Relaxed point defects in Ba6Ge5N2 (Pmmn)

Each is one defect in a periodic cell, named by the atoms that it adds and removes. Nearby atoms may have rearranged, and its site needn't be the most stable one. Unless it was free, the lattice is the bulk crystal's, which may come from another functional.

One Ba vacancy (Ba35Ge30N12), relaxed in r2SCAN:
77
Lattice="0 0 9.6662 12.5512 0 9.6662 0 18.9414 19.3324" pbc="T T T"
Ge 1.046 1.048 2.509
Ba 3.137 2.083 5.16
Ge 1.046 4.735 5.684
N 1.046 3.222 6.823
Ba 3.136 4.735 8.133
Ba 1.046 1.277 8.564
Ba 5.232 1.276 8.575
Ba 9.411 1.276 8.575
Ge 3.129 2.181 11.141
Ge 11.514 2.181 11.141
Ge 3.129 7.29 11.141
Ge 7.322 2.225 11.153
Ba 1.046 4.735 12.013
Ba 5.216 4.735 12.011
Ge 5.224 1.069 12.156
Ge 9.419 1.069 12.156
Ge 1.046 8.423 12.175
Ba 1.046 11.645 14.114
Ba 7.322 2.108 14.827
Ba 11.506 2.083 14.827
Ba 3.137 7.387 14.827
Ba 7.322 7.363 14.827
Ge 5.227 4.735 15.353
Ge 9.416 4.735 15.353
N 5.23 3.222 16.491
N 9.413 3.222 16.491
N 1.046 6.248 16.489
N 5.23 6.249 16.491
N 9.413 6.249 16.491
Ge 3.153 10.496 16.794
Ge 7.322 10.545 16.878
Ba 3.108 14.206 17.041
Ge 1.046 11.65 17.69
Ba 7.322 4.735 17.805
Ba 11.507 4.735 17.799
Ge 5.214 11.681 17.846
Ba 1.046 8.194 18.23
Ba 5.232 8.195 18.241
Ba 9.411 8.195 18.241
Ba 7.322 10.767 20.444
Ba 3.081 10.874 20.422
Ba 11.562 10.874 20.422
Ba 3.081 17.539 20.422
Ge 7.322 7.246 20.82
Ge 11.514 7.29 20.807
Ba 5.229 14.206 20.892
Ba 9.427 4.735 21.677
Ge 5.224 8.402 21.822
Ge 9.419 8.402 21.822
N 7.322 12.691 22.188
N 7.322 15.721 22.188
N 3.397 12.639 22.303
N 11.246 12.639 22.303
N 3.397 15.773 22.303
Ge 3.066 14.206 23.23
Ge 7.322 14.206 23.338
Ba 5.282 11.509 23.842
Ba 9.361 11.509 23.842
Ba 1.046 16.767 23.78
Ba 5.282 16.903 23.842
Ba 11.506 7.387 24.493
Ge 11.49 10.496 26.46
Ge 3.153 17.916 26.46
Ge 7.322 17.868 26.545
Ba 7.322 14.206 26.648
Ba 11.535 14.206 26.708
Ge 1.046 16.762 27.357
Ge 9.429 11.681 27.512
Ge 5.214 16.731 27.512
Ge 9.429 16.731 27.512
Ba 11.562 17.539 30.088
Ba 7.322 17.645 30.11
Ba 9.414 14.206 30.558
N 11.246 15.773 31.969
Ge 11.577 14.206 32.896
Ba 9.361 16.903 33.508
Ge 11.49 17.916 36.126
